Relaxed structures: amorphous Zr10Te90 oxide

A learned potential made each cell by melting and quenching, and DFT then relaxed it at 0 K.

A cell of the glass, with its volume free (O66Te30Zr3), relaxed in r2SCAN+rVV10:
99
Lattice="11.4993 0 0 0 11.4993 0 0 0 11.4993" pbc="T T T"
O 1.223 4.937 0.063
Te 9.72 6.556 0.137
Te 7.442 10.167 0.162
O 5.015 3.325 0.333
O 10.039 4.621 0.306
Zr 1.475 0.824 0.426
O 5.613 11.254 0.478
O 11.481 2.412 0.637
Te 6.734 3.971 0.608
O 1.179 10.084 0.895
Te 5.765 7.383 1.011
O 3.802 5.711 1.158
O 3.77 9.447 1.27
Te 0.127 4.123 1.371
O 3.268 0.655 1.462
O 2.558 3.26 1.513
O 10.822 6.63 1.735
O 6.361 9.313 1.913
O 8.449 1.599 2.115
Te 4.618 11.05 2.123
O 9.013 8.566 2.201
Te 9.845 0.055 2.4
O 0.678 0.542 2.391
O 6.881 6.861 2.457
O 5.732 1.36 2.633
Te 1.412 10.298 2.986
Te 3.688 3.771 3.146
O 10.996 9.921 3.127
O 1.262 8.197 3.316
O 8.248 10.796 3.261
Zr 10.653 7.789 3.423
Te 7.605 8.654 3.455
O 7.187 3.503 3.561
O 2.295 4.972 3.561
Te 7.299 1.496 3.656
O 4.046 7.38 3.878
O 10.181 1.043 4.016
O 8.913 7.336 4.406
O 3.294 2.634 4.54
O 9.64 4.02 4.5
Zr 2.154 6.788 4.461
O 0.066 6.13 4.637
O 5.641 5.134 4.748
Te 7.706 4.751 4.89
O 1.263 10.709 5.037
Te 5.089 6.839 5.43
Te 11.202 4.288 5.508
O 10.895 8.667 5.548
O 5.98 10.497 5.626
O 8.46 9.528 5.77
Te 10.224 0.597 5.915
O 5.548 1.591 5.928
O 3.477 6.015 6.011
O 8.404 0.773 6.111
O 2.067 8.167 6.141
Te 4.227 11.479 6.23
O 10.921 2.269 6.35
O 7.36 3.612 6.352
Te 4.647 3.053 6.719
Te 9.504 8.016 6.653
Te 1.157 9.73 6.668
O 10.266 4.98 7.008
Te 7.314 10.454 7.024
O 2.717 10.631 7.308
O 3.518 1.637 7.365
O 5.979 5.987 7.439
O 4.293 8.051 7.6
O 6.852 8.576 7.55
O 11.154 7.364 7.831
O 5.152 11.043 7.895
O 9.553 9.431 8.012
O 1.971 3.815 8.059
Te 2.698 7.063 8.213
O 5.765 2.922 8.36
O 8.655 2.417 8.472
Te 7.468 3.87 8.463
Te 1.472 2.144 8.59
O 9.851 0.246 8.743
Te 5.783 7.391 8.692
Te 11.033 5.785 8.843
O 1.954 8.573 9.021
O 11.186 2.834 9.292
O 9.249 5.772 9.443
Te 10.647 10.119 9.539
O 3.945 6.518 9.583
O 6.796 10.767 9.902
Te 4.85 11.26 9.869
Te 9.842 1.74 10.02
O 4.496 9.421 10.137
O 2.207 2.094 10.341
O 7.424 3.346 10.5
O 2.545 10.964 10.529
O 11.164 7.082 10.55
O 11.267 0.327 10.708
O 9.322 9.679 10.76
O 7.053 8.327 11.247
Te 2.625 9.177 11.207
Te 3.214 4.429 11.466
O 6.5 5.787 11.475

A cell of the glass, with its volume free (O68Te30Zr4), relaxed in r2SCAN+rVV10:
102
Lattice="11.7065 0 0 0 11.7065 0 0 0 11.7065" pbc="T T T"
Te 3.315 6.482 0.34
O 8.959 6.529 0.362
Te 6.185 10.099 0.404
Te 8.847 0.808 0.582
Te 10.101 7.952 0.645
O 5.044 2.323 0.668
Te 2.129 3.257 0.78
O 0.499 11.439 0.872
O 3.401 4.626 1.039
Zr 2.433 10.502 1.119
O 9.239 10.864 1.392
O 10.334 1.483 1.541
O 4.531 7.077 1.601
O 11.314 7.006 1.902
O 6.058 11.495 1.997
Te 7.066 6.401 2.064
O 3.173 0.402 2.171
Te 6.474 2.698 2.228
O 0.945 3.911 2.184
O 0.945 9.539 2.245
O 5.945 4.488 2.282
O 8.171 8.049 2.383
O 3.988 9.704 2.502
O 2.202 7.201 2.665
Zr 11.089 11.412 2.675
O 8.482 5.357 2.758
O 10.177 9.488 3.194
Te 4.609 11.504 3.243
Te 0.562 7.948 3.325
O 0.58 1.345 3.431
O 5.266 1.965 3.439
Te 8.351 9.659 3.449
Zr 3.992 7.817 3.597
O 6.125 6.926 3.683
O 7.823 2.846 3.848
O 9.358 0.212 3.941
Te 0.926 3.097 3.939
O 2.804 2.981 4.019
Te 9.233 4.097 4.08
O 0.204 10.717 4.49
O 0.323 5.845 4.758
O 2.308 8.463 4.826
O 4 6.232 4.997
Te 5.504 5.124 5.052
O 4.672 9.226 5.065
O 8.428 8.931 5.196
O 10.001 2.556 5.441
O 8.311 4.999 5.401
O 2.786 11.245 5.486
Te 9.01 0.954 5.62
Te 3.762 2.177 5.757
Te 0.669 11.595 6.039
O 5.903 0.608 6.202
O 4.473 3.869 6.242
Te 3.062 9.498 6.201
O 1.986 2.614 6.449
Te 6.9 8.427 6.487
O 10.321 0.016 6.638
Te 0.443 5.533 6.567
O 6.277 5.886 6.593
O 10.343 5.636 7.005
O 1.076 10.03 7.006
O 0.925 7.279 7.225
Zr 8.371 5.563 7.393
O 7.271 10.139 7.397
O 8.239 7.602 7.46
O 8.236 3.534 7.847
O 3.884 1.838 7.873
Te 6.112 11.628 7.876
O 5.488 8.028 8.108
O 7.514 0.962 8.547
Te 2.246 2.635 8.49
O 10.562 8.491 8.502
O 1.281 1.057 8.701
Te 4.77 6.423 8.791
Te 9.195 2.295 8.855
O 6.774 5.819 9.083
Te 0.505 7.797 9.113
O 0.29 5.805 9.173
O 10.873 3.392 9.338
O 3.303 7.639 9.344
Te 9.707 10.099 9.293
O 9.101 5.399 9.581
O 5.858 3.598 9.973
O 11.567 10.467 9.957
Te 3.823 9.477 10.058
O 3.291 2.545 10.378
O 8.395 2.98 10.493
Te 7.42 4.768 10.545
Te 10.905 4.932 10.518
O 9.751 0.49 10.613
Te 5.095 1.948 10.561
O 5.549 8.875 10.575
Te 0.511 0.425 10.726
O 8.981 9.146 10.655
O 4.809 6.119 10.807
O 11.279 7.273 10.934
O 2.232 11.368 10.861
O 1.163 4.108 11.135
O 7.05 11.368 11.092
O 2.83 8.828 11.563
O 4.444 10.826 11.656

A cell of the glass, with its volume free (O66Te30Zr3), relaxed in r2SCAN+rVV10:
99
Lattice="11.5 0 0 0 11.5 0 0 0 11.5" pbc="T T T"
Te 10.663 4.634 0.308
O 0.406 10.808 0.254
O 10.705 8.528 0.431
O 3.347 1.219 0.523
O 8.164 4.048 0.451
O 3.818 9.052 0.537
O 6.026 11.016 0.511
Te 7.024 1.123 0.583
O 0.958 5.24 0.694
Te 4.34 7.301 1.206
Zr 4.145 10.886 1.28
O 8.401 6.633 1.385
Te 0.581 9.15 1.608
Te 1.463 1.436 1.717
O 6.055 5.006 1.68
O 2.411 7.325 1.987
Te 8.51 8.456 1.955
Te 4.253 3.547 2.14
O 10.102 4.463 2.086
Te 7.89 4.899 2.168
O 2.276 11.3 2.267
O 5.401 1.277 2.434
O 6.733 8.564 2.549
O 0.002 7.278 2.622
O 3.478 5.182 2.696
Te 1.491 5.856 2.748
O 2.561 2.58 2.846
O 10.836 9.846 2.844
O 0.067 1.305 3.049
O 4.655 10.099 3.071
O 7.743 2.457 3.685
O 5.087 3.42 3.859
O 9.05 7.923 3.86
O 7.039 11.241 3.942
Te 6.127 1.626 4.173
Te 10.232 0.627 4.307
Te 6.038 9.635 4.28
O 4.57 7.579 4.358
Te 10.832 8.119 4.547
O 2.371 9.195 4.622
O 1.821 6.666 4.668
O 10.38 2.466 4.932
Te 5.79 5.864 4.949
Te 2.889 10.982 4.995
O 0.295 11.193 5.088
O 10.479 6.353 5.419
Te 8.876 3.594 5.485
Te 3.121 7.609 5.618
O 4.686 10.502 5.612
Te 1.578 2.56 5.832
O 1.085 4.35 5.817
O 4.175 5.513 5.908
O 6.494 4.407 6.045
O 10.101 9.187 6.128
O 9.773 0.311 6.337
O 6.432 7.096 6.273
O 3.376 2.694 6.384
O 8.06 2.34 6.509
O 2.258 11.091 6.737
Te 11.143 10.61 6.887
Te 11.373 5.663 6.996
O 10.037 4.285 7.052
Zr 4.724 3.93 7.33
O 1.279 8.463 7.298
O 0.786 2.048 7.462
Te 7.485 6.31 7.866
O 5.714 2.281 8.171
O 10.172 6.833 8.169
O 4.054 9.3 8.166
Te 4.381 11.211 8.16
O 6.282 11.121 8.409
Te 7.418 1.449 8.51
O 5.947 5.352 8.488
O 7.166 8.029 8.64
O 3.004 6.876 8.736
O 3.455 4.269 8.781
Te 2.267 8.578 8.883
Te 11.464 2.514 9.273
O 0.626 4.351 9.319
O 10.709 0.361 9.402
O 7.85 3.229 9.384
O 10.595 9.276 9.435
O 8.058 5.795 9.856
O 1.529 1.639 9.967
O 0.777 7.089 9.983
Te 10.413 7.412 10.008
O 3.836 11.336 9.968
Zr 2.333 5.357 10.11
Te 3.406 2.099 10.316
Te 6.469 8.853 10.272
O 7.79 0.712 10.372
Te 6.824 4.471 10.422
Te 10.262 10.698 10.774
O 5.879 7.366 11.242
O 8.109 8.915 11.163
O 5.834 2.328 11.329
O 2.848 3.644 11.274
O 10.998 2.828 11.392
O 3.565 6.268 11.391

A cell of the glass, with its volume free (O66Te30Zr3), relaxed in r2SCAN+rVV10:
99
Lattice="11.6348 0 0 0 11.6348 0 0 0 11.6348" pbc="T T T"
O 3.826 1.715 0.075
O 3.953 6.496 0.206
Te 7.187 9.817 0.192
O 7.094 7.906 0.284
O 1.166 11.03 0.481
O 1.681 2.941 0.727
O 9.911 6.206 0.7
Te 8.727 2.166 0.849
O 8.96 0.339 0.93
O 6.79 2.119 0.977
O 4.361 3.921 1.024
O 2.123 8.342 1.351
Te 4.911 5.626 1.644
O 6.061 10.331 1.587
O 8.696 9.395 1.685
Te 2.583 10.822 1.817
Te 10.309 10.329 1.871
Zr 3.285 2.551 2.16
O 8.06 4.598 2.2
O 4.969 7.822 2.33
Te 9.076 6.202 2.374
O 10.984 8.554 2.441
O 1.99 0.821 2.508
O 4.609 1.009 2.546
O 3.117 5.67 2.709
O 8.816 2.216 2.847
O 1.391 10.019 3.134
Te 1.129 8.075 3.285
Te 5.966 11.545 3.252
O 1.664 3.262 3.441
O 10.493 5.467 3.377
O 4.57 10.286 3.701
O 9.898 10.849 3.678
Te 7.522 3.271 3.817
O 4.234 3.498 3.833
Te 0.482 1.991 4.08
Te 4.853 8.32 4.08
O 2.967 8.193 4.369
Te 3.274 4.981 4.491
Te 9.011 9.358 4.662
O 7.27 10.023 4.662
O 8.363 4.531 4.9
O 4.821 6.036 4.868
O 0.214 8.558 5.05
O 5.599 0.613 5.223
O 1.675 1.158 5.266
O 8.057 1.979 5.283
O 11.427 3.144 5.481
Zr 10.293 5.042 5.455
O 0.556 5.89 5.986
O 9.786 6.903 5.951
O 9.512 10.04 6.3
Te 7.092 0.737 6.378
Te 1.148 11.134 6.433
Te 11.603 7.545 6.681
O 4.259 3.943 6.92
O 11.483 0.751 7.22
Te 5.556 5.415 7.205
Te 3.72 8.247 7.215
Te 3.712 2.108 7.256
O 1.87 8.108 7.304
O 10.083 4.264 7.394
O 6.075 7.519 7.364
O 6.308 1.935 7.541
O 1.965 2.789 7.555
O 3.863 6.358 7.557
O 2.569 11.444 7.572
Zr 11.597 2.86 7.694
Te 7.789 8.283 7.859
O 0.135 10.035 7.854
Te 10.187 10.929 8.433
O 7.038 9.844 8.472
O 9.892 2.041 8.666
Te 8.59 3.391 8.796
O 3.85 8.862 8.977
O 4.039 1.888 9.092
O 5.873 5.145 9.055
O 9.751 8.989 9.063
O 0.403 3.963 9.45
O 7.852 7.124 9.463
Te 4.815 10.681 9.52
O 10.841 6.419 9.82
O 1.389 1.324 10.083
O 10.943 11.319 10.136
O 9.324 4.344 10.244
Te 1.376 11.027 10.2
O 7.805 2.239 10.272
Te 6.105 6.822 10.42
O 5.974 0.361 10.639
Te 2.541 2.775 10.7
Te 10.188 7.982 10.722
O 3.355 10.918 10.713
O 5.508 9.474 10.782
Te 5.836 2.221 10.853
Te 11.162 4.8 10.913
O 0.312 8.59 10.933
Te 2.232 7.433 11.337
O 6.397 5.444 11.631
O 1.236 5.881 11.618

A cell of the glass, with its volume free (O68Te30Zr4), relaxed in r2SCAN+rVV10:
102
Lattice="11.7327 0 0 0 11.7327 0 0 0 11.7327" pbc="T T T"
O 1.799 0.407 0.012
O 9 9.846 0.182
O 11.653 8.573 0.537
O 9.166 7.108 0.558
O 5.887 4.213 0.654
O 10.833 4.684 0.911
Te 10.792 10.319 0.947
O 8.828 2.91 1.285
O 3.288 5.071 1.328
Zr 11.018 6.721 1.258
Zr 3.571 7.116 1.309
Te 8.028 8.57 1.259
Te 4.06 3.335 1.353
O 2.091 2.884 1.641
Te 1.416 1.117 1.854
O 3.205 0.54 2.197
O 1.295 6.662 2.246
O 10.016 0.047 2.27
O 5.508 7.258 2.267
O 3.191 9.048 2.345
O 10.097 9.21 2.407
O 0.81 10.533 2.361
Te 7.536 4.181 2.514
O 7.608 10.3 2.727
O 6.786 2.529 2.921
Te 4.447 10.854 3.03
O 10.323 6.398 3.198
O 3.469 6.53 3.619
Te 1.656 9.399 3.599
Te 9.177 10.769 3.629
O 5.857 4.852 3.658
Te 1.814 5.595 3.73
O 5.141 0.761 3.886
O 0.978 1.66 3.936
O 7.709 6.951 4.021
O 8.652 4.284 4.104
Te 5.599 6.673 4.05
O 2.907 10.741 4.236
O 8.214 0.729 4.266
Te 10.97 2.281 4.378
O 5.2 9.637 4.529
Te 9.305 6.151 4.726
Te 6.62 1.571 4.775
O 0.966 6.695 4.96
O 0.562 10.253 5.284
O 11.553 3.721 5.399
O 9.686 8.158 5.545
Te 6.736 9.927 5.64
O 10.819 0.913 5.71
O 6.327 11.727 6.104
Te 1.061 0.04 6.293
O 3.006 6.339 6.592
O 8.644 2.136 6.746
Te 1.484 7.416 6.908
O 9.152 10.486 6.878
O 5.739 6.025 7.043
Te 10.2 8.947 7.181
O 6.08 9.105 7.15
O 2.555 10.689 7.243
O 9.889 4.502 7.402
O 3.397 1.581 7.549
O 0.103 6.25 7.458
Te 8.079 3.792 7.626
Zr 9.55 0.615 7.719
O 3.878 4.149 7.662
Te 11.72 4.136 7.712
Te 7.365 7.043 7.756
O 11.65 11.376 7.752
Te 4.062 11.618 7.95
Te 4.204 5.915 8.207
O 11.062 2.218 8.311
O 9.018 8.205 8.44
O 7.692 0.253 8.695
O 7.985 5.546 8.763
O 2.136 7.561 8.786
O 5.539 1.82 9.127
Zr 3.719 2.903 9.266
O 8.199 2.953 9.283
O 6.403 7.493 9.322
O 1.6 2.719 9.608
O 11.467 4.601 9.62
O 3.329 0.333 9.711
O 10.049 0.418 9.721
O 5.382 4.626 9.657
Te 0.104 1.144 9.787
O 2.717 4.944 9.844
O 4.506 9.596 9.786
Te 6.387 9.637 9.956
Te 7.029 1.254 10.125
O 1.666 10.065 10.177
Te 1.065 8.131 10.354
O 6.099 11.408 10.849
Te 1.257 4.412 10.858
Te 6.226 5.585 11.037
Te 3.114 10.788 11.137
O 3.856 2.746 11.342
O 0.652 6.323 11.294
O 11.137 2.26 11.355
Te 9.749 3.61 11.544
O 4.774 6.667 11.459
O 2.544 8.079 11.535
O 6.543 8.825 11.71

A cell of the glass, with its volume free (O66Te30Zr3), relaxed in r2SCAN+rVV10:
99
Lattice="11.5216 0 0 0 11.5216 0 0 0 11.5216" pbc="T T T"
O 11.162 1.193 0.114
O 2.458 8.258 0.107
O 9.531 3.194 0.242
Te 3.67 1.514 0.46
Te 0.2 3.011 0.556
Te 1.216 6.78 0.56
O 2.135 2.533 0.746
Te 8.48 8.82 0.7
Te 7.958 0.598 0.858
O 4.788 3.042 0.946
Te 4.247 7.875 1.046
O 4.329 9.763 1.021
O 6.241 0.172 1.459
O 8.999 10.521 1.484
O 9.865 8.034 1.74
O 1.116 11.084 1.837
O 3.728 0.843 2.24
O 2.876 6.999 2.15
O 7.221 3.862 2.268
O 11.487 2.236 2.376
Te 5.18 4.249 2.41
O 7.57 7.112 2.734
O 8.323 1.245 2.799
O 5.219 8.333 2.838
Zr 5.046 10.629 2.841
O 0.883 5.517 3.053
Te 1.168 9.586 3.056
O 9.591 3.83 3.345
O 3.246 4.007 3.341
Te 9.369 6.939 3.43
O 3.007 9.825 3.454
O 5.417 2.873 3.707
Te 7.98 2.865 3.728
O 6.936 10.075 3.713
Te 11.377 3.185 4
Te 2.457 5.766 3.964
Zr 3.646 1.85 4.248
O 5.408 5.76 4.186
Te 6.204 7.447 4.29
O 9.411 8.544 4.393
O 4.617 0.121 4.517
O 1.66 1.813 4.545
O 0.614 10.59 4.526
Te 8.534 10.5 4.645
O 1.663 8.006 4.751
O 10.502 1.762 4.894
O 8.148 6.069 4.912
O 4.506 8.109 5.488
O 10.55 5.439 5.631
O 7.515 0.435 5.667
O 1.683 4.897 5.743
Te 2.928 9.085 5.666
Zr 0.495 0.662 5.834
O 4.012 2.278 6.271
O 7.888 9.603 6.26
O 8.228 3.811 6.498
Te 8.825 5.569 6.637
Te 5.647 4.37 6.664
Te 6.351 10.811 6.745
O 10.471 11.121 6.752
Te 0.561 5.811 6.933
O 2.172 0.302 6.986
O 0.502 2.282 7.223
O 6.672 5.886 7.166
O 2.339 8.067 7.272
O 4.138 5.166 7.492
Te 3.524 1.332 7.86
O 6.265 0.759 8.005
O 10.83 4.601 7.975
O 5.934 3.364 8.293
O 10.629 8.791 8.294
Te 9.931 10.531 8.442
O 1.676 5.295 8.503
O 6.791 9.855 8.491
Te 10.921 2.779 8.602
Te 7.476 2.292 8.727
O 2.961 2.81 8.83
O 4.1 9.675 8.794
Te 6.166 7.148 9.098
Te 2.558 8.637 9.093
Te 3.319 4.969 9.314
O 11.351 11.379 9.331
O 8.421 4.088 9.403
O 3.549 7.054 9.433
O 7.982 7.112 9.644
Te 10.12 7.205 9.629
O 0.552 3.116 10.015
O 5.718 5.709 10.14
Te 5.809 10.373 10.057
O 0.429 7.359 10.324
O 6.892 1.915 10.428
O 5.865 8.56 10.626
O 9.724 8.802 10.743
O 2.244 0.073 10.894
O 7.592 10.592 10.936
Te 8.39 4.577 11.235
O 9.827 5.875 11.181
O 2.17 5.389 11.36
Te 0.567 11.046 11.436
